Relaxed point defects in AgLiAl2Zn4O8 (Pc)

Each is one defect in a periodic cell, named by the atoms that it adds and removes. Nearby atoms may have rearranged, and its site needn't be the most stable one. Unless it was free, the lattice is the bulk crystal's, which may come from another functional.

O in place of one Al atom (Ag4Al7Li4O33Zn16, charge +2, atomic moments summing to 2.7 μB), loosely relaxed in r2SCAN:
64
Lattice="8.1947 -5.6044 0.144 -8.1947 -5.6044 -0.144 1.7309 -5.6044 -8.0605" pbc="T T T"
Al 5.874 -10.273 -7.979
Al 1.78 -6.616 -7.993
O 2.246 -12.086 -7.687
O -3.953 -9.404 -7.66
O -0.211 -12.948 -7.587
O 0.154 -7.245 -7.631
Ag 0.603 -14.779 -7.465
O 4.431 -9.376 -7.456
Ag 0.574 -9.402 -7.25
Li 4.65 -13.1 -7.068
Li 4.554 -7.389 -7.005
O -1.448 -10.247 -6.7
O 6.942 -10.284 -6.559
O 2.812 -6.499 -6.572
O 3.037 -12.018 -6.459
Zn -0.882 -12.018 -6.079
Zn -4.85 -10.287 -6.119
Zn -0.771 -6.497 -6.032
Zn 3.456 -10.075 -5.91
O -2.445 -7.401 -5.467
O -6.491 -9.371 -5.428
O 5.734 -7.402 -5.29
O 1.822 -9.281 -5.247
Zn -2.047 -9.294 -5.078
Zn 2.009 -13.091 -4.974
Zn 6.208 -9.263 -5.048
Zn 2.12 -7.377 -4.947
O 0.589 -11.788 -4.808
O -3.595 -10.429 -4.586
O 0.513 -6.328 -4.539
O 4.671 -10.422 -4.379
Al -3.328 -6.561 -4.181
Al 0.901 -10.218 -4.052
Al 4.944 -6.509 -3.978
Al 0.857 -4.673 -3.999
O -4.803 -7.423 -3.714
O -0.679 -9.494 -3.634
O -0.744 -4.002 -3.629
O 3.481 -7.367 -3.548
Li -4.5 -9.373 -3.19
Li 3.541 -9.279 -3.051
Ag 7.966 -7.409 -2.907
O 1.983 -10.43 -2.675
O -2.386 -6.526 -2.671
Ag -0.444 -7.313 -2.602
O 1.947 -4.693 -2.585
O 5.9 -6.48 -2.494
Zn -2.091 -4.604 -2.443
Zn -5.734 -6.588 -2.156
Zn -1.652 -10.317 -2.125
Zn 2.633 -6.486 -2.002
O 1.263 -7.78 -1.727
O -3.32 -9.409 -1.448
O -3.397 -3.727 -1.396
Zn -3.095 -7.487 -1.066
O 0.951 -1.988 -1.107
Zn 1.361 -9.531 -1.034
Zn 5.286 -7.435 -0.909
Zn 1.501 -3.816 -0.939
O -0.235 -10.644 -0.684
O -4.576 -6.3 -0.577
O 3.728 -6.328 -0.37
O 0.185 -5.244 -0.11
Al -4.198 -4.646 -0.078

Li in place of one O atom (Ag4Al8Li5O31Zn16, charge +1), loosely relaxed in r2SCAN:
64
Lattice="8.1947 -5.6044 0.144 -8.1947 -5.6044 -0.144 1.7309 -5.6044 -8.0605" pbc="T T T"
Al 1.748 -12.2 -8.013
Al 1.838 -6.637 -8.036
O 0.158 -12.994 -7.724
O -3.917 -9.496 -7.687
O 4.35 -9.497 -7.517
Ag 0.391 -8.678 -7.26
Li 4.54 -13.127 -7.055
Li 4.58 -7.524 -7.06
O -1.341 -10.255 -6.75
O 2.851 -12.187 -6.617
O 6.911 -10.368 -6.586
O 2.901 -6.563 -6.63
Zn -0.74 -6.613 -6.192
Zn -0.84 -12.012 -6.142
Zn -4.756 -10.389 -6.143
Ag 0.292 -14.402 -5.976
Zn 3.344 -10.352 -6.034
O 1.748 -9.399 -5.368
O -2.434 -7.448 -5.435
O 5.792 -7.506 -5.301
O -6.136 -9.448 -5.065
Zn -2.054 -9.349 -5.139
Zn 2.161 -7.521 -5.055
Zn 2.277 -13.017 -4.95
Zn 6.097 -9.446 -4.934
O 0.627 -11.921 -4.776
O 0.635 -6.327 -4.768
O -3.529 -10.562 -4.578
O 4.556 -10.517 -4.458
Al 0.909 -10.31 -4.098
Al -3.225 -6.566 -4.102
Al 4.928 -6.653 -3.973
Al 0.955 -4.838 -3.892
O -0.708 -9.705 -3.719
O -4.699 -7.421 -3.589
O -0.683 -4.167 -3.638
O 3.417 -7.476 -3.534
Li -4.684 -9.449 -3.384
Li 3.678 -9.414 -3.011
Ag -0.272 -7.554 -3.032
Ag 7.935 -7.584 -2.922
O 1.93 -10.346 -2.636
O -2.275 -6.493 -2.629
O 5.858 -6.663 -2.476
O 1.966 -4.875 -2.449
Zn -1.656 -10.511 -2.241
Zn -5.659 -6.518 -2.114
Zn -1.662 -4.734 -1.986
Zn 2.565 -6.687 -1.922
O -3.363 -3.829 -1.462
O -3.15 -9.471 -1.314
O 1.034 -1.934 -1.182
O 0.954 -7.557 -1.12
Zn -2.984 -7.504 -1.143
Zn 1.232 -9.491 -0.982
Zn 1.266 -3.866 -0.914
Zn 5.355 -7.563 -0.8
O -0.364 -10.659 -0.623
O -4.466 -6.382 -0.522
O -0.341 -4.944 -0.508
O 3.767 -6.44 -0.367
Li -1.687 -9.486 -0.06
Al -4.133 -4.688 -0.107
Al 4.082 -4.758 0.062

Li in place of one O atom (Ag4Al8Li5O31Zn16, charge +3), loosely relaxed in r2SCAN:
64
Lattice="8.1947 -5.6044 0.144 -8.1947 -5.6044 -0.144 1.7309 -5.6044 -8.0605" pbc="T T T"
Al 1.725 -12.021 -7.989
Al 1.753 -6.542 -8.015
O -3.896 -9.37 -7.779
O 0.172 -7.283 -7.695
O 4.254 -9.479 -7.575
Li 4.147 -7.603 -7.583
O 0.099 -12.616 -7.532
Li 4.573 -13.032 -7.096
Ag 0.499 -14.829 -6.972
Ag 0.472 -9.354 -6.797
Li -2.711 -11.593 -6.685
O 2.906 -6.464 -6.656
O 2.839 -12.072 -6.613
O 6.758 -10.337 -6.572
Zn -4.809 -10.223 -6.233
Zn -0.774 -6.475 -6.141
Zn 3.426 -10.297 -5.993
Zn -0.377 -12.529 -5.653
O -2.377 -7.413 -5.393
O -6.265 -9.308 -5.348
O 5.96 -7.415 -5.257
Zn 2.22 -7.395 -5.055
Zn 2.37 -13.036 -5.015
O -3.252 -10.54 -5.005
Zn 6.177 -9.384 -4.983
O 1.925 -9.348 -5.035
Zn -1.922 -9.162 -4.808
O 0.679 -6.225 -4.834
O 4.627 -10.464 -4.438
O 0.869 -11.916 -4.342
Al -3.181 -6.504 -4.06
Al 0.968 -4.67 -4.056
Al 5.046 -6.503 -3.996
Al 1.091 -10.256 -3.766
O -0.657 -4.063 -3.707
O -4.631 -7.437 -3.617
O 3.507 -7.258 -3.579
O -0.56 -9.642 -3.527
Li 3.786 -9.172 -3.287
Ag -0.228 -7.343 -3.098
Li -4.524 -9.304 -3.039
Ag 7.71 -7.637 -2.663
O -2.279 -6.452 -2.557
O 2.009 -4.701 -2.618
O 5.881 -6.355 -2.477
O 2.217 -10.241 -2.287
Zn -5.728 -6.733 -2.227
Zn -1.671 -4.653 -2.067
Zn -1.699 -10.235 -1.983
Zn 2.553 -6.512 -1.992
O -3.354 -3.683 -1.625
O -3.332 -9.295 -1.379
O 0.91 -7.331 -1.144
O 1.033 -1.898 -1.074
Zn -2.923 -7.393 -0.978
Al -4.719 -4.565 -1.001
Zn 1.239 -3.872 -1.029
Zn 5.271 -7.451 -0.933
Zn 0.984 -9.187 -0.803
O -0.312 -10.556 -0.633
O -0.382 -4.82 -0.579
O -4.531 -6.266 -0.539
O 3.726 -6.346 -0.426
Al 4.044 -4.667 0.037

Li in place of one O atom (Ag4Al8Li5O31Zn16, charge +2, atomic moments summing to 0.6 μB), loosely relaxed in r2SCAN:
64
Lattice="8.1947 -5.6044 0.144 -8.1947 -5.6044 -0.144 1.7309 -5.6044 -8.0605" pbc="T T T"
Al 1.754 -12.028 -7.998
Al 1.768 -6.59 -7.999
O -3.907 -9.405 -7.755
O 0.139 -12.658 -7.568
O 4.277 -9.484 -7.565
Li 4.182 -7.605 -7.584
O 0.214 -7.363 -7.646
Li 4.592 -13.049 -7.056
Ag 0.516 -14.815 -7.014
Ag 0.053 -9.593 -6.818
Li -2.783 -11.507 -6.68
O 2.851 -12.08 -6.61
O 6.78 -10.35 -6.559
O 2.932 -6.473 -6.648
Zn -4.852 -10.222 -6.194
Zn -0.764 -6.504 -6.126
Zn 3.413 -10.289 -5.988
Zn -0.438 -12.065 -5.773
O -2.364 -7.44 -5.386
O -6.3 -9.297 -5.329
O 5.985 -7.326 -5.252
O 1.906 -9.351 -5.084
Zn 2.21 -7.427 -5.066
Zn 2.31 -13.025 -5.013
Zn -1.809 -9.28 -4.998
Zn 6.217 -9.309 -5.006
O -3.381 -10.481 -4.855
O 0.696 -6.224 -4.82
O 4.667 -10.449 -4.462
O 0.859 -11.887 -4.32
Al -3.167 -6.506 -4.084
Al 5.029 -6.489 -3.972
Al 0.961 -4.671 -4.037
Al 1.101 -10.22 -3.772
O -0.662 -4.068 -3.688
O -4.636 -7.414 -3.643
O 3.507 -7.295 -3.577
O -0.544 -9.616 -3.473
Li 3.824 -9.189 -3.278
Li -4.451 -9.346 -3.16
Ag -0.253 -7.353 -3.099
Ag 7.726 -7.607 -2.703
O -2.295 -6.436 -2.558
O 2.02 -4.715 -2.61
O 5.866 -6.367 -2.447
O 2.239 -10.225 -2.287
Zn -5.729 -6.732 -2.246
Zn -1.655 -4.654 -2.05
Zn -1.692 -10.236 -1.988
Zn 2.582 -6.525 -1.99
O -3.346 -3.683 -1.61
O -3.326 -9.305 -1.372
O 0.939 -7.346 -1.148
O 1.054 -1.914 -1.076
Zn -2.923 -7.398 -0.983
Al -4.713 -4.565 -0.99
Zn 1.259 -3.878 -1.018
Zn 5.311 -7.46 -0.888
Zn 0.971 -9.209 -0.797
O -0.299 -10.61 -0.634
O -4.533 -6.271 -0.546
O -0.364 -4.812 -0.549
O 3.742 -6.36 -0.406
Al 4.063 -4.677 0.051

Li in place of one Al atom (Ag4Al7Li5O32Zn16, charge -1, atomic moments summing to 0.9 μB), relaxed in r2SCAN:
64
Lattice="8.1947 -5.6044 0.144 -8.1947 -5.6044 -0.144 1.7309 -5.6044 -8.0605" pbc="T T T"
Al -2.399 -10.248 -8.122
Li 1.84 -12.204 -8.015
Al 1.783 -6.578 -8.002
O 0.032 -12.798 -7.704
O -3.899 -9.434 -7.646
O 0.195 -7.27 -7.623
O 4.306 -9.421 -7.542
Ag 0.588 -14.813 -7.082
Li 4.521 -13.051 -7.091
Ag 0.781 -9.591 -7.148
Li 4.523 -7.445 -7.063
O -1.413 -10.25 -6.662
O 2.837 -6.493 -6.578
O 3.005 -12.135 -6.497
O 6.771 -10.355 -6.535
Zn -0.799 -12.075 -6.141
Zn -4.786 -10.288 -6.113
Zn -0.778 -6.511 -6.054
Zn 3.349 -10.322 -6.025
O -2.431 -7.422 -5.429
O -6.351 -9.377 -5.321
O 5.753 -7.404 -5.294
O 1.806 -9.299 -5.175
Zn 2.1 -13.027 -5.084
Zn -2.006 -9.295 -5.054
Zn 6.12 -9.315 -5.01
Zn 2.144 -7.402 -4.967
O 0.557 -11.814 -4.709
O -3.561 -10.443 -4.557
O 0.561 -6.324 -4.6
O 4.569 -10.416 -4.432
Al -3.363 -6.529 -4.202
Al 0.888 -10.238 -3.984
Al 4.966 -6.523 -3.961
Al 0.899 -4.695 -3.999
O -4.81 -7.408 -3.662
O -0.723 -4.028 -3.734
O -0.679 -9.493 -3.572
O 3.484 -7.379 -3.526
Li -4.527 -9.345 -3.181
Li 3.642 -9.342 -3.035
Ag 7.941 -7.525 -2.851
O -2.428 -6.471 -2.704
O 1.985 -10.357 -2.602
Ag -0.458 -7.259 -2.551
O 2.003 -4.716 -2.603
O 5.911 -6.474 -2.475
Zn -1.772 -4.659 -2.159
Zn -5.674 -6.543 -2.121
Zn -1.662 -10.297 -2.036
Zn 2.592 -6.514 -1.974
O -3.334 -9.388 -1.417
O -3.365 -3.745 -1.409
O 1.15 -7.595 -1.326
O 1.011 -1.903 -1.107
Zn 1.31 -9.449 -0.97
Zn -2.969 -7.466 -1.047
Zn 1.257 -3.856 -0.982
Zn 5.325 -7.475 -0.878
O -0.338 -4.948 -0.91
O -0.251 -10.607 -0.673
O -4.507 -6.311 -0.532
O 3.766 -6.351 -0.399
Al 4.066 -4.673 0.065

Ag in place of one O atom (Ag5Al8Li4O31Zn16, charge +1), loosely relaxed in r2SCAN:
64
Lattice="8.1947 -5.6044 0.144 -8.1947 -5.6044 -0.144 1.7309 -5.6044 -8.0605" pbc="T T T"
Al -2.354 -10.308 -8.118
Al 1.779 -12.116 -7.984
Al 5.77 -10.283 -7.975
Al 2.084 -6.559 -7.982
O 0.19 -12.806 -7.662
O -3.833 -9.417 -7.679
O 4.318 -9.423 -7.485
Ag 0.506 -8.806 -7.101
Ag 0.509 -14.978 -7.042
Li 4.578 -13.054 -7.028
Li 4.66 -7.488 -7
O -1.303 -10.283 -6.704
O 2.876 -12.128 -6.596
O 6.715 -10.46 -6.484
O 3.016 -6.498 -6.505
Zn -0.749 -12.081 -6.08
Zn -4.774 -10.221 -6.136
Zn 3.393 -10.328 -5.999
Zn -0.762 -6.58 -5.783
O -2.458 -7.46 -5.364
O -6.336 -9.336 -5.347
O 5.792 -7.43 -5.285
O 1.838 -9.38 -5.21
Zn -2.018 -9.352 -5.133
Zn 2.184 -13.037 -4.988
Zn 2.171 -7.48 -5.008
Zn 6.156 -9.344 -4.938
O 0.612 -11.94 -4.668
O -3.587 -10.425 -4.58
O 0.706 -6.275 -4.547
O 4.603 -10.483 -4.445
Al -3.262 -6.539 -4.073
Al 0.918 -10.335 -4.025
Al 4.944 -6.494 -4.037
Al 0.94 -4.616 -3.987
O -0.7 -9.71 -3.686
O -0.697 -4.037 -3.655
O -4.735 -7.4 -3.625
O 3.484 -7.397 -3.428
Li 3.589 -9.525 -3.176
Li -4.476 -9.331 -3.145
Ag -0.398 -7.623 -2.934
Ag 7.851 -7.501 -2.691
O 1.97 -10.327 -2.595
O -2.306 -6.469 -2.599
O 1.993 -4.601 -2.565
O 5.834 -6.455 -2.505
Zn -1.619 -10.286 -2.06
Zn -5.541 -6.481 -2.103
Zn 2.343 -6.404 -2.024
Zn -1.61 -4.719 -2.022
Zn 4.585 -7.719 -1.617
O -3.41 -3.952 -1.535
O -3.262 -9.407 -1.343
O 1.175 -1.869 -1.15
O 0.973 -7.448 -1.128
Zn 1.353 -9.36 -0.991
Zn -2.883 -7.49 -1.024
Zn 1.293 -3.778 -0.914
O -0.152 -10.615 -0.661
O -0.276 -4.887 -0.566
O -4.428 -6.386 -0.466
O 3.682 -6.346 -0.474
Ag 6.091 -6.665 0.006

Ag in place of one O atom (Ag5Al8Li4O31Zn16, charge +3), loosely relaxed in r2SCAN:
64
Lattice="8.1947 -5.6044 0.144 -8.1947 -5.6044 -0.144 1.7309 -5.6044 -8.0605" pbc="T T T"
Al 1.697 -12.017 -7.978
Al 1.757 -6.572 -8.02
O -3.892 -9.395 -7.813
O 0.147 -7.287 -7.707
O 0.048 -12.593 -7.53
O 4.276 -9.42 -7.544
Li 4.496 -7.493 -7.152
Li 4.547 -13.043 -7.106
Ag 0.491 -14.812 -6.941
Ag -1.869 -10.81 -6.785
Ag 0.476 -9.319 -6.805
O 2.885 -6.52 -6.653
O 2.822 -12.08 -6.613
O 6.754 -10.328 -6.579
Zn -4.761 -10.315 -6.257
Zn -0.786 -6.468 -6.155
Zn 3.413 -10.304 -6.015
Zn -0.45 -12.626 -5.609
O -6.237 -9.36 -5.369
O -2.392 -7.405 -5.402
O 5.851 -7.454 -5.267
Zn 2.182 -7.423 -5.054
Zn 2.357 -13.077 -5.025
O 1.903 -9.378 -5.045
Zn 6.149 -9.42 -4.972
O -3.328 -10.445 -4.831
O 0.656 -6.24 -4.833
Zn -1.897 -9.101 -4.721
O 0.846 -11.955 -4.379
O 4.589 -10.474 -4.44
Al -3.206 -6.507 -4.066
Al 0.972 -4.683 -4.06
Al 4.99 -6.501 -4.003
Al 1.078 -10.306 -3.781
O -0.664 -4.089 -3.729
O -4.639 -7.458 -3.626
O 3.454 -7.258 -3.572
O -0.555 -9.673 -3.487
Li 3.751 -9.165 -3.32
Li -4.496 -9.375 -3.139
Ag -0.217 -7.355 -3.098
Ag 7.644 -7.662 -2.707
O -2.271 -6.455 -2.582
O 1.984 -4.692 -2.6
O 5.838 -6.383 -2.483
O 2.184 -10.258 -2.312
Zn -5.741 -6.838 -2.204
Zn -1.664 -4.658 -2.068
Zn -1.701 -10.294 -1.961
Zn 2.519 -6.502 -1.981
O -3.367 -3.702 -1.64
O -3.327 -9.322 -1.395
O 0.938 -1.901 -1.155
O 0.876 -7.342 -1.127
Al -4.769 -4.588 -1.091
Zn -2.923 -7.432 -1.032
Zn 1.263 -3.829 -0.985
Zn 5.231 -7.465 -0.935
Zn 0.951 -9.198 -0.817
O -0.33 -10.563 -0.587
O -4.527 -6.287 -0.634
O -0.375 -4.811 -0.573
O 3.696 -6.34 -0.416
Al 4.033 -4.658 0.033

Ag in place of one O atom (Ag5Al8Li4O31Zn16, charge -1), loosely relaxed in r2SCAN:
64
Lattice="8.1947 -5.6044 0.144 -8.1947 -5.6044 -0.144 1.7309 -5.6044 -8.0605" pbc="T T T"
Al 1.762 -12.075 -7.981
O 0.201 -12.822 -7.679
O -3.923 -9.346 -7.706
O 0.178 -7.222 -7.716
O 4.258 -9.405 -7.565
Ag 0.559 -15.148 -7.144
Li 4.445 -7.455 -7.105
Li 4.568 -13 -7.046
Ag -0.099 -9.41 -6.946
O 2.818 -6.449 -6.68
O 2.909 -12.067 -6.624
O 6.642 -10.404 -6.518
Ag -1.509 -11.486 -6.313
Zn -4.802 -10.274 -6.173
Zn -0.804 -6.507 -6.097
Zn 3.376 -10.234 -5.992
Zn -0.051 -13.317 -5.593
O -2.466 -7.381 -5.371
O -6.278 -9.29 -5.29
O 1.755 -9.295 -5.329
O 5.312 -7.484 -5.313
Zn -2.018 -9.296 -5.161
Zn 2.156 -7.418 -5.08
Zn 2.447 -13.011 -4.982
Zn 6.145 -9.283 -4.948
O 0.647 -6.212 -4.792
O 0.9 -11.877 -4.563
O -3.634 -10.397 -4.559
O 4.567 -10.429 -4.405
Al 0.945 -10.216 -4.035
Al -3.215 -6.469 -4.029
Al 0.913 -4.645 -4.017
Al 4.781 -6.503 -3.949
O -0.696 -9.632 -3.66
O -0.746 -4.184 -3.598
O -4.658 -7.373 -3.536
O 3.299 -7.34 -3.466
Li -4.535 -9.323 -3.136
Li 3.682 -9.282 -3.051
Ag -0.29 -7.449 -3.093
Ag 7.776 -7.542 -2.892
O 2.003 -10.173 -2.6
O 1.944 -4.677 -2.57
O -2.29 -6.451 -2.542
O 5.8 -6.438 -2.517
Zn -5.725 -6.422 -2.174
Zn -1.721 -10.279 -2.114
Zn -1.658 -4.689 -1.958
Zn 2.45 -6.481 -1.945
O -3.361 -3.702 -1.508
O -3.345 -9.367 -1.384
O 0.983 -1.845 -1.215
O 0.918 -7.397 -1.141
Zn 1.229 -9.304 -1.013
Zn -2.934 -7.463 -0.998
Zn 1.229 -3.758 -0.987
Zn 5.256 -7.428 -0.93
O -0.253 -10.587 -0.797
O -4.513 -6.262 -0.577
O -0.325 -4.832 -0.497
O 3.691 -6.341 -0.416
Al -4.184 -4.551 -0.192
Al 0.038 -0.943 -0.032
Al 4.008 -4.665 0.058

Ag in place of one O atom (Ag5Al8Li4O31Zn16, charge +2, atomic moments summing to 0.7 μB), loosely relaxed in r2SCAN:
64
Lattice="8.1947 -5.6044 0.144 -8.1947 -5.6044 -0.144 1.7309 -5.6044 -8.0605" pbc="T T T"
Al 1.726 -12.025 -8.002
Al 1.767 -6.579 -8.012
O -3.934 -9.396 -7.831
O 0.179 -7.303 -7.678
O 0.115 -12.686 -7.592
O 4.289 -9.422 -7.537
Li 4.492 -7.495 -7.159
Li 4.567 -13.056 -7.085
Ag 0.498 -14.834 -6.926
Ag -1.984 -10.796 -6.836
Ag 0.279 -9.417 -6.744
O 2.838 -12.087 -6.623
O 6.756 -10.346 -6.557
O 2.9 -6.509 -6.649
Zn -4.745 -10.306 -6.215
Zn -0.783 -6.497 -6.136
Zn 3.413 -10.305 -6.012
Zn -0.455 -12.433 -5.702
O -2.39 -7.417 -5.389
O -6.241 -9.355 -5.35
O 5.863 -7.423 -5.244
O 1.929 -9.367 -5.053
Zn 2.182 -7.425 -5.061
Zn 2.35 -13.076 -5.034
Zn 6.178 -9.388 -4.962
Zn -1.823 -9.201 -4.869
O 0.67 -6.231 -4.819
O -3.436 -10.411 -4.689
O 4.615 -10.473 -4.453
O 0.858 -11.943 -4.377
Al -3.195 -6.512 -4.07
Al 4.978 -6.486 -3.974
Al 0.979 -4.68 -4.039
Al 1.082 -10.284 -3.798
O -0.657 -4.095 -3.7
O -4.643 -7.444 -3.634
O 3.451 -7.274 -3.566
O -0.539 -9.659 -3.448
Li 3.754 -9.174 -3.339
Li -4.459 -9.379 -3.167
Ag -0.259 -7.376 -3.118
Ag 7.661 -7.639 -2.739
O -2.28 -6.433 -2.573
O 1.998 -4.689 -2.585
O 5.839 -6.398 -2.456
O 2.183 -10.254 -2.328
Zn -5.763 -6.824 -2.234
Zn -1.709 -10.289 -1.971
Zn 2.544 -6.502 -1.979
Zn -1.665 -4.646 -2.036
O -3.388 -3.686 -1.676
O -3.329 -9.324 -1.38
O 0.905 -7.337 -1.159
O 0.944 -1.905 -1.152
Al -4.783 -4.574 -1.109
Zn -2.924 -7.43 -1.035
Zn 1.265 -3.828 -0.973
Zn 5.263 -7.48 -0.898
Zn 0.92 -9.197 -0.839
O -4.547 -6.287 -0.665
O -0.331 -10.582 -0.596
O -0.364 -4.805 -0.549
O 3.714 -6.348 -0.402
Al 4.045 -4.665 0.05

Ag in place of one Zn atom (Ag5Al8Li4O32Zn15, charge -1), loosely relaxed in r2SCAN:
64
Lattice="8.1947 -5.6044 0.144 -8.1947 -5.6044 -0.144 1.7309 -5.6044 -8.0605" pbc="T T T"
O 0.26 -7.216 -7.95
O 0.171 -12.786 -7.709
O -3.896 -9.427 -7.7
O 4.287 -9.403 -7.535
Li 4.524 -13.057 -7.054
Li 4.561 -7.456 -7.063
Ag 0.549 -14.993 -6.966
Ag 0.464 -9.187 -6.953
O 2.832 -12.091 -6.653
O -1.471 -10.37 -6.651
O 2.869 -6.492 -6.656
O 6.714 -10.229 -6.576
Zn -4.789 -10.295 -6.15
Zn -0.789 -12.134 -6.101
Zn 3.43 -10.317 -6.017
Ag -0.794 -6.754 -5.914
O -2.827 -7.596 -5.402
O -6.29 -9.307 -5.303
O 5.767 -7.449 -5.276
O 1.892 -9.37 -5.196
Zn -2.082 -9.355 -5.085
Zn 2.196 -13.003 -5.028
Zn 6.172 -9.377 -4.955
Zn 2.272 -7.467 -5.048
O 0.626 -11.871 -4.74
O -3.636 -10.504 -4.566
O 0.915 -6.272 -4.467
O 4.586 -10.47 -4.421
Al -3.344 -6.552 -4.086
Al 0.928 -10.287 -4.025
Al 4.946 -6.558 -3.964
Al 1.001 -4.633 -3.947
O -0.707 -9.698 -3.679
O -0.666 -4.079 -3.664
O -4.837 -7.358 -3.583
O 3.492 -7.44 -3.472
Li -4.502 -9.328 -3.173
Ag -0.408 -7.526 -3.119
Li 3.69 -9.367 -3.029
Ag 7.882 -7.517 -2.869
O 1.986 -10.276 -2.6
O -2.359 -6.465 -2.627
O 5.893 -6.465 -2.5
O 2.039 -4.611 -2.513
Zn -5.652 -6.454 -2.084
Zn -1.664 -4.703 -2.056
Zn -1.658 -10.323 -2.039
Zn 2.507 -6.48 -2.034
O -3.311 -9.378 -1.434
O -3.321 -3.789 -1.402
O 0.96 -7.423 -1.21
O 1.044 -1.83 -1.191
Zn -2.917 -7.494 -1.051
Zn 1.309 -9.316 -1.014
Zn 5.23 -7.464 -0.939
Zn 1.258 -3.737 -0.948
O -0.21 -10.497 -0.71
O -0.284 -4.903 -0.662
O -4.455 -6.353 -0.518
O 3.685 -6.335 -0.428
Al -4.131 -4.672 -0.076
Al 0.036 -6.508 -0.007
Al 4.043 -4.658 0.035
Al 0.093 -0.895 -0.037

Ag in place of one Al atom (Ag5Al7Li4O32Zn16, charge -2), loosely relaxed in r2SCAN:
64
Lattice="8.1947 -5.6044 0.144 -8.1947 -5.6044 -0.144 1.7309 -5.6044 -8.0605" pbc="T T T"
Al -2.409 -10.243 -8.131
Al 1.777 -6.577 -7.996
O -0.24 -12.816 -7.731
Ag 1.985 -12.17 -7.71
O -3.91 -9.425 -7.64
O 4.309 -9.422 -7.561
O 0.189 -7.253 -7.632
Ag 0.65 -14.684 -7.111
Ag 0.846 -9.62 -7.123
Li 4.545 -7.432 -7.069
Li 4.694 -13.101 -6.993
O -1.436 -10.219 -6.671
O 6.797 -10.338 -6.563
O 2.844 -6.522 -6.579
Zn -0.867 -12.027 -6.128
Zn -4.765 -10.324 -6.121
Zn -0.754 -6.489 -6.058
Zn 3.388 -10.185 -5.98
O 3.48 -12.141 -5.912
O -2.35 -7.449 -5.445
O -6.347 -9.435 -5.349
O 5.723 -7.387 -5.29
O 1.785 -9.296 -5.157
Zn 2.065 -13.121 -4.973
Zn -1.996 -9.3 -5.036
Zn 6.157 -9.291 -5.047
Zn 2.137 -7.397 -4.946
O 0.586 -11.857 -4.767
O -3.568 -10.449 -4.552
O 0.579 -6.316 -4.631
O 4.606 -10.305 -4.389
Al -3.517 -6.52 -4.41
Al 0.888 -10.288 -3.996
Al 0.898 -4.716 -3.995
Al 4.959 -6.522 -3.945
O -0.698 -3.996 -3.788
O -0.699 -9.651 -3.607
O -4.829 -7.49 -3.59
O 3.485 -7.381 -3.529
Li -4.512 -9.377 -3.161
Li 3.636 -9.324 -3.007
Ag 7.914 -7.527 -2.842
O -2.55 -6.454 -2.841
O 1.988 -10.391 -2.628
Ag -0.581 -7.31 -2.611
O 2.012 -4.717 -2.611
O 5.897 -6.484 -2.457
Zn -1.86 -4.702 -2.286
Zn -5.67 -6.549 -2.116
Zn -1.658 -10.296 -2.018
Zn 2.594 -6.512 -1.976
O 1.183 -7.663 -1.482
O -3.357 -9.424 -1.45
O -3.418 -3.737 -1.428
Zn -3.044 -7.457 -1.221
O 1.001 -1.867 -1.119
Zn 1.319 -9.468 -0.99
O -0.439 -4.7 -1.02
Zn 1.252 -3.818 -1.015
Zn 5.329 -7.504 -0.866
O -0.255 -10.596 -0.644
O -4.544 -6.295 -0.528
O 3.754 -6.366 -0.379
Al 4.074 -4.682 0.056

Ag in place of one Al atom (Ag5Al7Li4O32Zn16, charge -1, atomic moments summing to 0.9 μB), relaxed in r2SCAN:
64
Lattice="8.1947 -5.6044 0.144 -8.1947 -5.6044 -0.144 1.7309 -5.6044 -8.0605" pbc="T T T"
Al 1.775 -6.568 -7.993
O -0.215 -12.82 -7.767
Ag 1.9 -12.268 -7.652
O -3.907 -9.422 -7.648
O 4.296 -9.434 -7.56
O 0.201 -7.284 -7.623
Ag 0.848 -9.635 -7.172
Ag 0.556 -14.738 -7.056
Li 4.526 -7.431 -7.076
Li 4.695 -13.102 -7.002
O -1.409 -10.217 -6.682
O 6.792 -10.352 -6.555
O 2.839 -6.505 -6.575
Zn -0.878 -12.03 -6.139
Zn -4.765 -10.307 -6.119
O 3.442 -12.142 -5.95
Zn 3.394 -10.184 -5.964
Zn -0.749 -6.513 -6.049
O -2.357 -7.453 -5.455
O -6.354 -9.416 -5.349
O 5.736 -7.395 -5.307
O 1.773 -9.287 -5.195
Zn -1.986 -9.302 -5.041
Zn 6.15 -9.299 -5.033
Zn 2.138 -7.39 -4.953
Zn 2.056 -13.102 -4.931
O 0.568 -11.821 -4.777
O -3.552 -10.448 -4.562
O 0.564 -6.328 -4.593
O 4.607 -10.324 -4.38
Al -3.499 -6.53 -4.407
Al 0.88 -10.252 -4.002
Al 4.967 -6.525 -3.958
Al 0.9 -4.71 -3.995
O -0.698 -3.991 -3.775
O -0.685 -9.554 -3.574
O -4.814 -7.474 -3.578
O 3.491 -7.382 -3.539
Li -4.506 -9.377 -3.168
Li 3.64 -9.321 -3.005
Ag 7.942 -7.512 -2.859
O -2.486 -6.476 -2.853
O 1.98 -10.375 -2.634
O 2.011 -4.716 -2.607
Ag -0.533 -7.259 -2.537
O 5.913 -6.483 -2.472
Zn -1.871 -4.68 -2.296
Zn -5.69 -6.534 -2.115
Zn -1.655 -10.305 -2.025
Zn 2.619 -6.505 -1.991
O 1.2 -7.653 -1.47
O -3.348 -9.415 -1.436
O -3.401 -3.736 -1.43
Zn -3.082 -7.462 -1.25
O 0.994 -1.876 -1.112
Zn 1.318 -9.475 -0.986
O -0.424 -4.802 -1.031
Zn 1.246 -3.827 -1.019
Zn 5.338 -7.492 -0.874
O -0.267 -10.581 -0.631
O -4.533 -6.294 -0.535
O 3.76 -6.369 -0.388
Al -4.136 -4.632 -0.074
Al 4.065 -4.687 0.056
